Relaxed surfaces of BaZnO2 (Cmcm)

Miller indices refer to the conventional cell with roughly a = 3.5 Å, b = 11.7 Å, c = 6.0 Å. A slab's termination, or an adsorbate's site, needn't be the most stable one. Unless it was free, the lattice is the bulk crystal's, which may come from another functional.

A (130) slab (6 Ba, 12 O and 6 Zn atoms), relaxed in r2SCAN with the first 8 atoms held:
24
Lattice="5.9449 0 0 0 7.9456 0 0 0 22.7357" pbc="T T F"
Zn 4.459 4.692 9.271
Ba 4.459 0.008 9.805
O 4.459 2.793 9.924
O 0 5.662 10.116
O 2.972 5.662 10.116
O 1.486 0.585 10.308
Ba 1.486 3.37 10.426
Zn 1.486 6.632 10.96
Zn 4.477 6.847 7
Ba 4.692 2.386 7.201
O 4.39 4.998 7.302
O 0.054 7.869 7.391
O 3.075 0.072 7.459
Ba 1.516 5.649 7.722
O 1.24 2.87 7.864
Zn 1.522 0.982 8.217
Zn 4.499 2.395 12.013
O 4.221 0.507 12.372
Ba 4.489 5.674 12.51
O 0.104 3.312 12.774
O 3.028 3.448 12.841
O 1.43 6.326 12.932
Ba 1.726 0.993 13.03
Zn 1.512 4.477 13.233

A (130) slab with H2O added as an adsorbate (6 Ba, 2 H, 13 O and 6 Zn atoms), relaxed in r2SCAN with the first 8 atoms held:
27
Lattice="5.9449 0 0 0 7.9456 0 0 0 22.7357" pbc="T T F"
Zn 4.477 6.847 7.001
Ba 4.692 2.386 7.203
O 4.39 4.998 7.304
O 0.054 7.869 7.393
O 3.075 0.072 7.461
Ba 1.516 5.649 7.723
O 1.24 2.87 7.866
Zn 1.522 0.982 8.218
Zn 4.44 4.721 9.366
Ba 4.436 0.068 9.873
O 4.443 2.821 9.918
O 2.885 5.685 9.973
O 5.856 5.715 10.246
O 1.458 0.628 10.297
Ba 1.456 3.284 10.353
Zn 1.485 6.702 10.855
Zn 4.435 2.66 11.931
O 4.303 0.711 12.389
O 0.046 3.421 12.806
O 2.941 3.434 12.848
Ba 4.473 5.754 12.782
O 1.717 6.41 12.817
Zn 1.485 4.586 13.105
H 4.581 0.54 13.333
Ba 1.444 1.016 13.25
O 5.322 7.701 14.548
H 5.049 7.856 15.454

A (130) slab (6 Ba, 12 O and 6 Zn atoms), relaxed in r2SCAN with the first 8 atoms held:
24
Lattice="5.9449 0 0 0 7.9456 0 0 0 22.7357" pbc="T T F"
Zn 4.477 6.847 7.001
Ba 4.692 2.386 7.203
O 4.39 4.998 7.304
O 0.054 7.869 7.393
O 3.075 0.072 7.461
Ba 1.516 5.649 7.723
O 1.24 2.87 7.866
Zn 1.522 0.982 8.218
Zn 4.461 4.694 9.336
Ba 4.467 0.131 9.895
O 4.435 2.819 9.921
O 0.014 5.671 10.094
O 2.994 5.703 10.13
O 1.483 0.615 10.304
Ba 1.522 3.294 10.336
Zn 1.488 6.687 10.858
Zn 4.505 2.451 12.075
O 4.215 0.565 12.419
Ba 4.524 5.714 12.498
O 0.151 3.324 12.732
O 3.056 3.509 12.866
O 1.381 6.39 12.871
Ba 1.715 1.025 13.063
Zn 1.532 4.547 13.134
